Relaxed surfaces of Ir2ZrPd2 (Cmmm)

Miller indices refer to the conventional cell with roughly a = 3.9 Å, b = 19.7 Å, c = 3.9 Å. A slab's termination, or an adsorbate's site, needn't be the most stable one. Unless it was free, the lattice is the bulk crystal's, which may come from another functional.

A (010) slab (8 Ir, 8 Pd and 4 Zr atoms), relaxed in r2SCAN:
20
Lattice="3.9634 0 0 0 3.9593 0 0 0 32.804" pbc="T T F"
Pd 1.982 0 7.568
Pd 0 1.98 7.568
Zr 0 0 9.508
Ir 1.982 1.98 9.477
Ir 1.982 0 11.457
Ir 0 1.98 11.459
Zr 0 0 13.404
Ir 1.982 1.98 13.427
Pd 1.982 0 15.413
Pd 0 1.98 15.384
Pd 0 0 17.42
Pd 1.982 1.98 17.391
Ir 1.982 0 19.377
Zr 0 1.98 19.4
Ir 0 0 21.345
Ir 1.982 1.98 21.347
Ir 1.982 0 23.327
Zr 0 1.98 23.296
Pd 0 0 25.236
Pd 1.982 1.98 25.236
